Relaxed crystal structures

Cs2NiMnCl6 (P-3m1), relaxed in r2SCAN+U+rVV10:
{"group": "P-3m1", "cell": {"a": 7.161, "c": 6.042}, "sites": [["Cs", "2d", "1/3", "2/3", 0.7515], ["Mn", "1a", 0, 0, 0], ["Ni", "1b", 0, 0, 0.5], ["Cl", "6i", 0.1581, 0.8419, 0.262]]}

Cs2CuMnCl6 (C2/m), relaxed in r2SCAN+U+rVV10:
{"group": "C2/m", "cell": {"a": 12.604, "b": 7.045, "c": 6.107, "beta": 91.94}, "sites": [["Cs", "4i", 0.3268, 0, 0.7418], ["Mn", "2a", 0, 0, 0], ["Cu", "2c", 0, 0, 0.5], ["Cl", "4i", 0.1693, 0, 0.2243], ["Cl", "8j", 0.9269, 0.2345, 0.2731]]}

Cs2CoMnCl6 (P-3m1), relaxed in r2SCAN+U+rVV10:
{"group": "P-3m1", "cell": {"a": 7.174, "c": 6.08}, "sites": [["Cs", "2d", "1/3", "2/3", 0.7503], ["Mn", "1a", 0, 0, 0], ["Co", "1b", 0, 0, 0.5], ["Cl", "6i", 0.159, 0.841, 0.2579]]}

Cs3Mn2Cl9 (Cm), relaxed in r2SCAN+U+rVV10:
{"group": "Cm", "cell": {"a": 12.428, "b": 7.171, "c": 9.772, "beta": 113.9}, "sites": [["Cs", "2a", 0, 0, 0], ["Cs", "2a", 0.2177, 0, 0.6472], ["Cs", "2a", 0.4489, 0, 0.3449], ["Mn", "2a", 0.593, 0, 0.8163], ["Mn", "2a", 0.7456, 0, 0.1953], ["Cl", "2a", 0.4959, 0, 0.974], ["Cl", "2a", 0.7092, 0, 0.6888], ["Cl", "2a", 0.9549, 0, 0.3283], ["Cl", "4b", 0.1963, 0.2723, 0.3201], ["Cl", "4b", 0.246, 0.2756, 0.0171], ["Cl", "4b", 0.4817, 0.2514, 0.6796]]}

Cs3Mn2Cl9 (P1), relaxed in r2SCAN+U+rVV10:
{"group": "P1", "cell": {"a": 7.198, "b": 7.151, "c": 9.816, "alpha": 111.28, "beta": 110.02, "gamma": 59.73}, "sites": [["Cs", "1a", 0, 0, 0], ["Cs", "1a", 0.2146, 0.2227, 0.649], ["Cs", "1a", 0.441, 0.462, 0.3485], ["Mn", "1a", 0.5818, 0.6062, 0.8169], ["Mn", "1a", 0.7531, 0.7391, 0.1966], ["Cl", "1a", 0.5002, 0.4968, 0.9771], ["Cl", "1a", 0.7104, 0.7143, 0.6918], ["Cl", "1a", 0.9416, 0.9677, 0.3272], ["Cl", "1a", 0.9197, 0.4643, 0.3209], ["Cl", "1a", 0.4705, 0.9307, 0.3194], ["Cl", "1a", 0.9923, 0.5165, 0.0298], ["Cl", "1a", 0.5246, 0.9557, 0.0071], ["Cl", "1a", 0.2158, 0.7378, 0.6761], ["Cl", "1a", 0.7248, 0.2477, 0.6829]]}
